Relaxed structures: amorphous SiO2/HfO2 with an oxide layer of 75% Nb and 25% V

Each slab has the added oxide between SiO2 below and HfO2 above. Learned potentials melted, quenched and relaxed it. DFT then relaxed only its middle, for up to 12 steps.

A slab (Hf24Nb6O116Si24V2), relaxed in r2SCAN:
172
Lattice="10.5 0 0 0 10.5 0 0 0 30" pbc="T T F"
O 4.976 3.59 5.404
O 7.311 4.863 5.455
O 5.118 6.359 5.464
O 6.064 8.851 5.516
O 5.819 0.955 5.605
O 8.28 0.032 5.736
O 8.697 2.614 5.71
O 0.345 1.408 5.782
O 3.318 1.573 5.882
Si 5.746 4.946 5.92
O 3.46 8.271 6.119
Si 6.719 10.214 6.141
Si 4.845 2.131 6.156
O 9.864 5.05 6.213
Si 5.002 7.804 6.194
Si 9.296 1.217 6.286
Si 8.514 4.124 6.268
Si 1.825 1.175 6.46
O 1.703 10.051 6.465
O 1.164 7.209 6.671
Si 2.095 8.552 6.946
Si 0.31 5.913 7.245
O 5.679 4.941 7.553
O 1.847 2.175 7.748
O 5.481 2.404 7.666
O 7.958 3.794 7.764
O 5.318 7.782 7.794
O 6.62 9.999 7.778
O 9.252 0.925 7.915
O 1.253 4.799 7.977
Si 6.4 3.652 8.237
O 9.771 6.56 8.27
O 2.117 8.838 8.544
Si 1.799 3.466 8.726
Si 5.643 9.071 8.727
O 8.858 8.914 8.944
O 4.357 10.012 9.045
Si 9.047 0.035 9.234
O 3.197 3.853 9.473
Si 9.295 7.471 9.49
Si 2.922 9.643 9.676
O 6.491 3.715 9.809
O 2.394 0.616 9.967
O 0.907 2.768 9.982
O 10.373 0.233 10.136
O 7.889 0.798 10.084
O 6.178 8.774 10.22
O 8.132 6.659 10.266
O 10.463 7.809 10.544
Si 1.047 1.244 10.586
O 3.367 6.152 10.681
Si 3.448 4.547 10.923
O 2.847 8.695 10.999
Si 6.349 3.758 11.402
Si 7.74 1.087 11.681
O 4.806 4.135 11.66
Si 2.856 7.257 11.738
Si 7.821 6.438 11.85
Si 6.253 8.959 11.846
O 6.627 2.256 11.934
O 2.295 4.181 12.001
O 7.311 4.909 12.047
O 1.279 0.999 12.19
Si 10.493 7.711 12.151
O 7.333 10.109 12.241
O 1.369 6.839 12.334
O 6.676 7.472 12.336
O 9.044 1.636 12.45
O 10.151 4.633 12.485
O 9.155 6.96 12.661
O 4.931 9.407 12.667
O 0.162 9.146 12.867
O 3.745 7.196 13.079
V 1.062 4.561 13.184
Si 1.145 10.352 13.338
O 2.547 9.663 13.82
O 0.856 3.082 14.11
Hf 9.428 2.064 14.344
Nb 4.097 8.656 14.274
O 0.561 0.635 14.648
O 1.338 5.62 14.656
O 8.151 0.633 14.886
O 6.062 8.752 14.871
O 3.846 4.597 15.006
O 8.455 3.583 15.16
O 3.748 1.774 15.406
O 3.596 7.162 15.584
V 2.738 5.481 15.709
O 9.016 8.695 15.716
Nb 7.316 9.744 15.749
Hf 1.74 2.15 15.782
O 3.914 9.488 16.188
O 10.213 2.375 16.52
O 1.354 8.16 16.634
O 6.207 0.503 16.675
O 1.994 3.881 16.689
O 7.822 5.574 16.84
Nb 4.33 0.82 16.861
Nb 8.899 3.757 17.006
Nb 10.184 8.5 17.146
O 2.255 0.859 17.212
O 2.599 6.032 17.54
Hf 3.283 7.962 17.578
O 7.251 8.891 17.624
Nb 7.223 6.883 17.947
O 5.291 6.815 18.003
O 10.148 4.72 18.122
O 7.74 2.935 18.179
O 4.605 2.024 18.285
O 9.404 7.218 18.299
O 10.236 10.016 18.264
Hf 1.753 4.532 18.703
O 4.703 9.633 18.672
O 2.165 9.251 18.925
Hf 1.529 0.688 19.11
O 2.049 2.644 19.252
Hf 6.62 9.851 19.505
O 7.194 6.047 19.562
O 3.577 4.57 19.69
O 3.344 7.254 19.668
O 8.143 0.646 19.842
Hf 4.959 6.056 19.973
Hf 4.039 2.535 20.12
Hf 9.563 5.851 20.109
O 7.906 8.518 20.073
Hf 7.493 2.653 20.198
Hf 9.607 9.482 20.229
Hf 3.66 9.172 20.332
O 3.078 0.678 20.409
O 8.606 4.155 20.542
O 0.725 4.871 20.451
O 5.753 1.031 20.606
O 5.792 3.911 20.557
O 0.296 0.617 20.663
O 0.082 7.754 20.655
O 5.487 8.063 20.66
O 4.373 2.556 22.28
O 9.624 2.552 22.279
O 4.375 6.049 22.275
O 9.622 6.054 22.275
O 4.372 9.565 22.272
O 9.621 9.564 22.271
O 1.648 2.554 22.479
O 6.898 2.55 22.469
O 6.896 6.047 22.476
O 1.645 6.051 22.472
O 1.646 9.555 22.469
O 6.895 9.55 22.472
Hf 0.53 0.804 22.764
Hf 5.779 0.801 22.761
Hf 0.532 4.3 22.767
Hf 5.78 4.297 22.766
Hf 0.533 7.804 22.759
Hf 5.785 7.799 22.762
Hf 8.363 2.548 23.861
Hf 3.116 2.552 23.866
Hf 8.368 6.048 23.86
Hf 3.118 6.051 23.858
Hf 3.117 9.555 23.856
Hf 8.368 9.552 23.858
O 4.406 0.804 24.234
O 9.655 0.8 24.236
O 4.408 4.303 24.238
O 9.655 4.303 24.235
O 4.409 7.804 24.228
O 9.66 7.805 24.228
O 1.964 0.801 24.29
O 7.212 0.801 24.287
O 1.967 4.305 24.293
O 7.215 4.296 24.291
O 1.971 7.803 24.281
O 7.221 7.799 24.287

A slab (Hf24Nb6O116Si24V2), relaxed in r2SCAN:
172
Lattice="10.5 0 0 0 10.5 0 0 0 31" pbc="T T F"
O 4.485 0.013 5.29
O 4.401 7.62 5.352
O 4.502 2.638 5.836
O 2.312 8.982 5.93
Si 3.951 9.093 5.889
O 3.802 5.15 6.032
Si 5.057 1.201 6.287
O 6.688 1.162 6.452
Si 4.222 6.594 6.633
O 2.048 3.235 6.664
Si 3.596 3.694 6.68
O 0.42 6.954 7.067
Si 1.615 8.083 7.139
O 8.996 0.065 7.339
O 10.227 4.294 7.289
O 5.656 6.439 7.375
O 4.698 9.013 7.352
O 2.917 7.122 7.548
O 8.428 6.353 7.565
Si 7.608 0.792 7.768
O 4.47 0.941 7.804
Si 0.862 3.185 7.764
Si 9.959 5.845 7.806
O 0.477 1.61 7.947
O 0.916 9.347 7.94
Si 10.395 0.1 8.201
O 4.059 3.789 8.228
Si 6.963 6.134 8.268
Si 5.059 10.08 8.5
O 8.03 2.126 8.639
O 6.933 4.547 8.558
O 6.671 10.283 8.667
O 1.39 3.783 9.191
O 10.189 5.791 9.409
Si 7.209 3.242 9.463
O 6.677 7.013 9.634
O 5.807 2.495 9.726
Si 4.354 3.18 9.685
O 10.035 10.374 9.767
O 4.491 9.873 9.959
O 3.323 2.003 10.173
Si 0.698 4.815 10.237
O 4.089 7.081 10.617
O 4.372 4.308 10.813
O 1.859 5.706 10.815
O 7.876 3.63 10.876
Si 5.698 7.164 10.936
Si 10.272 0.221 11.314
O 0.99 1.309 11.369
O 10.392 4.007 11.379
Si 5.006 9.987 11.508
Si 2.887 6.608 11.627
V 2.678 1.441 11.674
O 5.843 8.608 11.691
O 8.893 0.879 11.818
O 5.994 0.689 11.995
Si 8.914 4.121 12.03
O 6.025 5.939 11.952
O 3.545 10.479 12.138
O 2.088 7.842 12.212
Si 4.852 4.86 12.273
O 0.236 9.574 12.309
O 8.656 5.601 12.578
O 2.831 2.611 12.796
O 3.566 5.71 12.807
Nb 7.514 1.055 13.092
O 8.644 3.053 13.282
O 5.223 3.686 13.29
Si 1.122 8.597 13.265
O 10.475 7.625 13.882
O 7.73 10.073 13.97
Nb 9.164 6.344 14.312
O 2.115 9.272 14.33
O 4.977 8.856 14.434
O 10.362 4.907 14.509
O 7.554 7.469 14.496
O 4.212 1.116 14.624
Nb 3.976 2.915 14.646
O 7.406 1.865 14.939
Si 8.385 3.22 14.973
Si 6.114 7.922 15.173
O 7.666 4.629 15.274
O 2.398 3.436 15.534
Nb 3.571 9.831 15.525
O 9.947 0.148 15.68
O 5.514 6.58 15.806
O 9.569 2.913 16.003
O 4.958 3.665 16.042
Hf 8.034 10.439 16.211
O 9.515 6.362 16.315
O 2.079 0.304 16.384
O 6.529 9.001 16.401
Hf 0.398 4.476 16.486
O 0.804 8.119 16.841
O 2.121 5.803 16.852
O 3.766 8.557 16.854
O 4.481 0.525 17.008
Hf 6.434 5.186 17.003
Nb 0.518 10.255 17.195
Si 9.837 7.594 17.35
O 9.035 9.003 17.333
Hf 3.308 4.158 17.393
O 7.688 1.066 17.692
O 7.08 6.768 18.047
O 1.54 3.661 18.112
O 9.709 4.316 18.152
O 4.778 5.235 18.186
Hf 2.452 7.438 18.155
O 10.375 1.038 18.33
Hf 5.844 8.419 18.339
O 7.066 3.754 18.373
V 4.314 1.016 18.623
Hf 8.78 2.522 18.614
O 4.337 2.784 18.658
O 9.817 6.949 18.812
O 1.536 9.169 18.808
O 2.827 0.708 19.201
O 4.277 7.684 19.338
O 5.438 10.362 19.347
O 1.923 6.189 19.559
Hf 0.483 4.876 19.7
O 7.198 8.658 19.719
Hf 5.575 3.969 19.95
Hf 8.149 6.854 20.073
O 9.067 2.617 20.509
O 6.557 5.713 20.459
Nb 1.575 10.017 20.613
O 9.532 5.553 20.918
O 5.97 2.3 20.977
O 4.066 4.836 21.007
Hf 6.559 10.25 21.148
O 0.945 3.687 21.179
O 0.476 8.711 21.257
Hf 4.656 6.81 21.354
O 8.412 10.346 21.398
O 0.73 0.891 21.564
O 2.986 10.014 21.767
O 3.343 2.293 21.875
O 5.912 8.478 21.911
O 8.556 7.594 21.988
Hf 10.059 2.447 22.332
O 3.199 7.397 22.432
Hf 2.437 4.025 22.567
Hf 9.662 9.415 22.827
Hf 5.002 2.391 22.919
Hf 9.831 5.983 22.937
O 5.872 0.351 23.031
O 5.719 6.147 22.96
O 1.327 5.722 23.176
Hf 2.231 0.631 23.411
O 9.42 4.055 23.457
Hf 7.093 7.674 23.492
O 9.379 0.887 23.553
O 1.478 2.559 23.583
O 6.9 2.762 23.749
O 4.112 4.183 23.685
O 0.945 9.686 23.714
O 10.359 7.597 23.962
Hf 1.95 7.755 23.966
O 8.035 9.353 24.11
O 3.947 1.373 24.235
O 8.156 6.096 24.198
Hf 4.986 9.938 24.648
Hf 7.668 1.012 24.669
Hf 4.754 5.896 24.708
O 3.067 9.487 24.666
O 5.552 7.966 24.818
Hf 7.793 4.138 24.883
O 3 6.627 25.21
O 6.139 4.897 25.682
O 6.226 0.319 25.838
O 8.391 2.483 25.788

A slab (Hf24Nb6O116Si24V2), relaxed in r2SCAN:
172
Lattice="10.5 0 0 0 10.5 0 0 0 30" pbc="T T F"
O 0.985 2.749 5.277
O 1.237 5.369 5.404
O 4.037 5.784 5.475
O 2.299 7.861 5.629
O 2.121 0.061 5.651
O 10.129 0.573 5.652
O 9.185 4.072 5.86
Si 1.067 1.28 5.986
O 7.373 2.01 6.039
Si 0.334 4.105 5.974
O 6.572 4.59 5.963
Si 2.515 6.272 5.952
O 6.233 7.219 6.023
O 8.583 8.67 5.956
Si 5.492 5.781 6.289
Si 7.741 3.559 6.491
Si 1.964 9.177 6.526
O 6.373 9.893 6.496
Si 9.562 9.841 6.564
Si 7.108 8.425 6.655
Si 7.122 0.737 7.054
O 0.416 9.106 7.076
O 8.574 0.166 7.581
O 1.441 1.63 7.555
O 0.587 4.054 7.575
O 2.531 6.176 7.569
O 5.068 5.57 7.849
O 2.905 9.26 7.852
O 7.752 3.458 8.146
O 3.155 3.699 8.12
O 7.347 8.009 8.215
O 6.284 1.317 8.311
Si 1.657 3.068 8.291
Si 3.575 5.255 8.404
Si 7.156 2.375 9.209
Si 2.375 9.339 9.38
O 1.406 8.062 9.621
Si 7.481 8.112 9.799
O 1.583 0.163 9.879
O 1.527 2.779 9.881
O 8.393 1.629 9.969
O 3.528 5.612 9.987
O 8.849 8.918 10.17
O 3.729 9.157 10.194
O 6.175 2.994 10.327
O 7.672 6.601 10.411
O 6.292 8.928 10.538
Si 1.459 1.464 10.852
O 10.28 6.431 10.96
Si 0.929 7.569 11.075
Si 4.851 8.825 11.277
Si 8.885 1.464 11.513
Si 3.548 6.179 11.513
O 10.498 1.647 11.574
Si 8.791 6.438 11.584
O 4.73 7.273 11.746
Si 9.256 9.107 11.743
O 2.655 1.324 11.95
Si 6.279 2.878 11.944
O 2.181 6.985 11.873
O 0.357 8.883 11.875
O 8.675 0.01 12.218
O 7.814 2.397 12.315
O 4.605 9.911 12.449
O 6.108 4.376 12.541
O 8.564 5.18 12.545
O 8.628 7.801 12.506
O 5.149 1.932 12.553
O 3.584 5.028 12.633
Si 3.955 0.865 12.861
Si 7.263 4.96 13.485
O 0.851 4.682 13.678
Nb 2.48 4.785 14.209
O 6.947 6.392 14.205
O 3.593 0.82 14.425
O 7.461 3.877 14.655
O 7.94 9.086 14.723
O 2.936 3.228 15.072
O 8.775 1.28 15.192
V 7.902 7.453 15.244
O 2.596 6.086 15.666
O 9.421 6.889 15.668
Nb 8.639 3.05 15.866
V 7.979 10.376 15.995
O 10.203 3.938 16.116
Nb 3.24 1.603 16.231
O 6.361 10.411 16.529
O 4.935 5.233 16.686
O 6.957 7.512 16.679
O 8.065 5.101 16.97
O 3.585 10.38 17.017
O 1.639 1.957 17.151
O 8.883 9.782 17.17
O 4.501 2.422 17.306
Hf 10.214 5.681 17.275
O 7.968 2.48 17.44
Nb 3.176 6.028 17.47
Nb 6.453 5.724 17.576
O 1.099 7.355 17.578
O 4.328 7.562 17.586
O 1.482 4.801 17.751
Hf 5.059 9.4 17.84
Hf 1.089 3.022 18.78
O 3.727 4.657 18.831
O 9.764 4.217 18.881
O 6.428 4.242 18.977
O 9.712 6.699 19.113
O 6.798 9.415 19.053
O 6.67 6.738 19.214
O 9.977 1.737 19.308
Hf 4.744 2.852 19.294
O 6.436 1.705 19.378
Hf 8.186 2.829 19.445
O 2.691 6.762 19.376
Nb 1.082 7.893 19.397
O 2.82 2.12 19.569
O 10.012 9.167 19.645
O 4.548 10.053 19.724
Hf 8.2 8.182 19.753
O 2.014 9.416 19.856
O 1.257 4.312 20.568
Hf 6.368 0.185 20.677
Hf 2.952 0.473 20.736
Hf 9.931 5.343 20.729
Hf 9.825 0.33 20.791
Hf 3.125 5.358 20.761
Hf 6.372 5.437 20.821
O 8.173 4.256 20.926
O 4.758 4.106 20.996
O 8.174 1.534 21.167
O 0.899 6.903 21.157
O 8.077 9.543 21.192
O 1.098 1.177 21.313
O 4.708 1.441 21.289
O 4.705 6.645 21.278
O 8.168 6.778 21.269
O 2.893 0.295 22.898
O 6.402 0.298 22.895
O 9.903 0.298 22.891
O 2.891 5.547 22.899
O 6.401 5.552 22.895
O 9.898 5.551 22.902
O 2.896 2.819 23.097
O 6.399 2.823 23.087
O 9.897 2.825 23.089
O 2.906 8.072 23.094
O 6.405 8.075 23.086
O 9.908 8.073 23.094
Hf 1.145 1.705 23.38
Hf 4.649 1.707 23.383
Hf 8.15 1.707 23.376
Hf 1.155 6.956 23.388
Hf 4.655 6.958 23.381
Hf 8.155 6.958 23.382
Hf 2.897 4.29 24.483
Hf 6.4 4.292 24.477
Hf 9.897 4.291 24.482
Hf 2.906 9.541 24.483
Hf 6.408 9.54 24.478
Hf 9.908 9.543 24.478
O 8.159 0.332 24.846
O 4.647 5.582 24.849
O 1.149 0.33 24.852
O 4.652 0.332 24.851
O 1.143 3.139 24.909
O 4.651 3.143 24.908
O 8.147 3.141 24.905
O 1.149 5.58 24.859
O 8.146 5.584 24.855
O 1.16 8.388 24.915
O 4.661 8.391 24.909
O 8.155 8.391 24.907

A slab (Hf24Nb6O116Si24V2), relaxed in r2SCAN:
172
Lattice="10.5 0 0 0 10.5 0 0 0 30" pbc="T T F"
O 3.092 10.142 5.347
O 5.09 1.649 5.364
O 2.459 2.173 5.38
O 7.808 2.2 5.629
O 2.63 7.328 5.654
Si 3.602 1.123 5.85
O 10.441 2.784 5.944
O 6.095 4.151 5.891
O 2.141 4.635 6.037
O 9.418 0.23 6.108
Si 6.279 2.517 6.081
O 0.182 6.115 6.1
Si 3.26 8.761 6.197
Si 1.507 3.139 6.277
Si 9.194 1.832 6.406
Si 1.749 6.162 6.43
O 4.846 8.746 6.421
O 8.343 5.433 6.537
O 9.32 8.074 6.664
O 6.265 6.781 6.836
Si 6.777 5.261 6.881
Si 9.443 6.507 7.036
O 7.219 9.412 6.959
Si 8.832 9.543 7.06
Si 6.088 8.315 7.327
O 3.617 1.126 7.48
O 6.202 2.205 7.68
O 2.619 8.9 7.675
O 1.699 2.822 7.871
O 8.988 1.961 8.03
O 1.749 6.509 8.037
O 6.53 4.688 8.381
Si 3.077 2.262 8.508
O 4.138 3.494 8.608
O 9.324 9.931 8.559
O 9.465 6.393 8.667
Si 2.61 7.685 8.749
Si 5.746 3.326 8.758
O 5.972 8.357 8.959
O 3.969 6.852 9.063
Si 9.168 0.888 9.239
O 2.913 1.636 9.972
Si 5.206 7.363 9.974
O 1.98 8.451 9.974
O 10.497 1.163 10.122
O 7.91 0.822 10.261
O 6.063 2.876 10.251
Si 9.368 6.603 10.308
O 6.027 6.1 10.5
O 8.605 7.945 10.907
O 8.496 5.383 10.986
O 0.321 6.83 11.053
Si 1.202 8.176 11.343
O 4.765 8.174 11.272
Si 0.246 0.65 11.647
Si 3.094 1.399 11.555
Si 7.016 5.619 11.682
O 0.396 9.526 11.706
Si 5.793 2.854 11.836
O 3.625 10.402 11.821
Si 7.828 0.647 11.875
O 4.223 2.458 12.123
O 1.576 1.425 12.19
Si 3.797 8.883 12.323
O 7.316 9.66 12.312
O 9.34 0.89 12.434
O 6.335 4.308 12.372
O 2.385 8.047 12.436
Si 8.035 8.215 12.429
O 6.754 1.705 12.463
O 7.16 6.869 12.742
O 9.024 8.358 13.77
O 4.445 8.907 13.803
O 2.958 4.628 14.093
O 9.664 2.487 14.407
O 2.754 7.297 15.222
O 2.401 10.378 15.181
O 7.698 0.601 15.286
V 9.525 8.847 15.41
O 10.337 10.294 15.446
Nb 3.552 9.033 15.495
V 8.764 2.07 15.618
O 1.586 2.574 15.601
Nb 2.949 3.901 15.621
O 4.75 3.206 15.757
O 7.746 3.445 15.942
O 0.12 7.79 16.075
O 0.906 5.189 16.186
O 5.206 9.696 16.309
Hf 1.325 0.958 16.578
Nb 1.766 6.645 16.705
O 8.303 8.915 16.767
Nb 6.869 10.299 16.812
O 9.806 1.731 17.049
Nb 6.121 3.676 16.994
O 6.102 5.389 17.022
O 3.282 5.301 17.071
O 3.227 1.556 17.304
O 2.77 8.721 17.313
O 6.977 1.479 17.676
O 1.53 0.468 18.683
O 4.726 3.397 18.674
O 6.796 9.684 18.706
O 7.341 3.677 18.812
O 1.962 6.745 18.782
O 9.828 6.921 18.816
O 9.86 3.637 18.894
Hf 8.734 1.921 18.974
O 2.187 3.42 19.013
O 4.519 6.914 18.977
O 7.341 6.87 19.019
O 9.38 10.466 19.024
Nb 3.304 1.696 19.123
O 4.204 10.409 19.127
Hf 3.457 5.124 19.16
Hf 3.408 8.551 19.223
Hf 8.566 8.578 19.2
Hf 8.672 5.279 19.328
Hf 0.522 0.035 20.397
Hf 6.032 3.386 20.403
Hf 0.749 3.501 20.429
Hf 5.963 6.904 20.448
Hf 0.702 6.954 20.409
Hf 5.875 10.391 20.421
O 4.806 1.745 20.554
O 10.062 1.811 20.604
O 4.899 5.082 20.627
O 10.083 8.67 20.625
O 7.361 1.641 20.654
O 2.081 8.691 20.732
O 2.112 1.62 20.843
O 2.163 5.231 20.841
O 10.103 5.256 20.778
O 4.877 8.642 20.754
O 7.418 5.128 20.921
O 7.413 8.699 20.906
O 0.999 3.429 22.516
O 6.248 3.423 22.529
O 1.001 6.93 22.517
O 6.25 6.919 22.529
O 1.003 10.433 22.515
O 6.253 10.428 22.527
O 3.528 3.432 22.713
O 8.775 3.423 22.729
O 3.53 6.93 22.713
O 8.779 6.925 22.724
O 3.532 10.428 22.711
O 8.781 10.426 22.721
Hf 2.415 1.679 22.994
Hf 7.664 1.673 23.016
Hf 2.414 5.18 22.997
Hf 7.664 5.174 23.015
Hf 2.415 8.68 22.997
Hf 7.667 8.675 23.011
Hf 4.997 3.427 24.109
Hf 10.256 3.424 24.108
Hf 4.997 6.926 24.109
Hf 10.254 6.926 24.107
Hf 4.999 10.426 24.108
Hf 10.256 10.427 24.106
O 1.051 1.679 24.473
O 3.852 1.679 24.524
O 6.294 1.673 24.488
O 9.109 1.673 24.541
O 1.05 5.177 24.474
O 3.852 5.18 24.529
O 6.295 5.172 24.488
O 9.11 5.177 24.537
O 1.049 8.682 24.472
O 3.851 8.678 24.532
O 6.293 8.676 24.478
O 9.108 8.678 24.537

A slab (Hf24Nb6O116Si24V2), relaxed in r2SCAN:
172
Lattice="10.5 0 0 0 10.5 0 0 0 30" pbc="T T F"
O 4.387 8.602 5.338
O 2.157 7.042 5.478
O 7.006 9.18 5.503
O 1.742 9.541 5.556
O 4.971 0.527 5.748
O 9.665 8.575 5.766
Si 2.89 8.423 5.913
Si 5.517 9.542 6.055
O 5.868 2.868 6.193
O 2.182 4.626 6.218
O 10.315 5.756 6.158
O 10.125 0.453 6.286
O 7.888 6.806 6.262
Si 8.16 8.385 6.337
O 8.047 4.34 6.362
Si 0.329 9.527 6.375
O 3.144 2.26 6.501
Si 1.388 6 6.455
Si 4.702 1.822 6.659
O 0.4 2.81 6.676
Si 8.85 5.644 6.826
Si 1.938 3.24 6.98
Si 7.188 3.207 7.084
O 8.286 2.009 7.24
Si 9.874 1.693 7.257
O 3.113 8.473 7.53
O 5.635 9.435 7.668
O 8.072 8.752 7.931
O 0.643 9.047 7.913
O 1.496 6.551 7.987
O 4.987 1.571 8.252
O 8.966 5.626 8.45
Si 1.843 8.073 8.455
O 1.97 3.516 8.565
O 6.578 3.609 8.554
O 10.328 1.296 8.742
Si 6.776 9.222 8.795
Si 5.564 2.615 9.363
O 7.332 10.432 9.698
O 4.298 3.462 9.85
O 5.955 8.251 9.794
Si 2.719 3.201 9.936
Si 8.347 5.825 9.926
O 6.74 5.889 10.025
Si 0.669 1.276 10.115
O 2.018 8.265 10.055
O 2.267 1.651 10.161
O 4.138 6.284 10.508
Si 5.644 6.922 10.638
O 8.997 7.19 10.586
O 6.131 1.926 10.688
O 0.536 10.283 10.697
O 8.765 4.636 10.947
O 2.293 4.311 11.023
Si 7.026 0.64 11.139
O 0.014 2.371 11.086
Si 1.443 9.122 11.321
Si 3.284 5.441 11.618
O 8.334 1.25 11.842
Si 9.404 7.535 12.11
O 5.808 7.193 12.222
O 0.397 8.212 12.223
O 6.382 10.127 12.174
Si 9.643 1.975 12.386
O 2.548 9.653 12.368
O 2.27 6.339 12.487
Si 8.786 4.763 12.564
O 4.357 4.764 12.653
O 9.833 6.06 12.853
O 8.358 8.31 12.968
O 9.31 3.379 13.152
O 7.382 5.219 13.195
O 0.002 1.04 13.357
Hf 6.383 8.634 13.497
Si 3.06 9.539 13.926
Nb 5.616 5.109 13.987
Nb 1.199 6.814 13.975
O 4.637 9.427 13.998
O 2.37 8.146 14.499
O 1.903 2.922 14.562
O 5.958 3.464 14.664
O 5.591 6.874 14.821
O 2.558 0.147 15.008
Nb 0.813 1.532 15.07
O 1.635 5.6 15.159
O 10.217 7.385 15.264
O 7.432 8.766 15.507
O 4.185 5.071 15.646
O 9.947 2.52 15.793
O 10.247 10.243 15.755
O 6.932 0.748 16.136
Nb 9.328 8.816 16.207
Hf 2.64 3.67 16.361
V 4.411 6.724 16.368
O 4.207 2.3 16.471
Hf 6.265 2.562 16.462
O 7.905 3.789 16.479
O 4.707 8.784 16.64
O 1.744 1.713 16.837
O 0.784 4.318 16.93
Hf 3.324 0.472 17.125
V 9.477 3.731 17.134
O 2.837 6.967 17.136
Nb 6.438 9.646 17.089
Hf 0.733 6.354 17.295
O 5.306 6.491 17.682
O 9.377 5.414 17.837
O 10.329 8.136 17.765
O 8.272 9.389 17.822
O 5.277 0.5 18.002
O 5.974 3.304 18.291
O 3.029 4.118 18.369
O 2.601 9.505 18.387
O 9.524 2.875 18.557
O 6.055 8.801 18.846
Hf 4.096 8.167 18.89
O 3.061 1.423 18.96
Nb 4.475 2.786 19.244
O 0.968 6.126 19.203
Hf 9.389 8.717 19.696
O 7.813 1.006 19.754
Hf 9.559 5.13 20.019
O 3.563 6.737 20.005
O 8.905 6.941 20.036
O 0.535 1.126 20.089
Hf 2.484 5.125 20.136
Hf 2.14 0.02 20.198
Hf 6.167 10.421 20.219
Hf 9.303 1.97 20.435
O 5.147 1.62 20.455
O 4.153 9.459 20.544
O 8.239 3.774 20.64
O 0.707 9.064 20.586
O 4.114 3.974 20.669
O 0.693 4.061 20.697
O 7.774 9.222 20.751
O 2.512 0.03 22.322
O 6.007 0.033 22.324
O 9.513 0.035 22.321
O 2.505 5.285 22.327
O 6.007 5.281 22.326
O 9.505 5.284 22.325
O 2.508 2.756 22.512
O 6.004 2.756 22.517
O 9.506 2.759 22.519
O 2.506 8.005 22.523
O 6.01 8.003 22.514
O 9.502 8.007 22.52
Hf 0.757 3.874 22.805
Hf 4.255 3.876 22.807
Hf 7.754 3.874 22.807
Hf 0.755 9.121 22.805
Hf 4.259 9.122 22.806
Hf 7.756 9.123 22.805
Hf 2.509 1.286 23.904
Hf 6.005 1.288 23.908
Hf 9.508 1.286 23.905
Hf 2.503 6.535 23.912
Hf 6.006 6.537 23.909
Hf 9.501 6.536 23.91
O 0.76 2.432 24.329
O 4.254 2.437 24.335
O 7.754 2.436 24.334
O 0.754 5.24 24.281
O 4.253 5.244 24.282
O 7.754 5.244 24.281
O 0.75 7.682 24.335
O 4.259 7.685 24.333
O 7.752 7.688 24.34
O 0.761 10.49 24.276
O 4.26 10.493 24.278
O 7.76 10.496 24.273
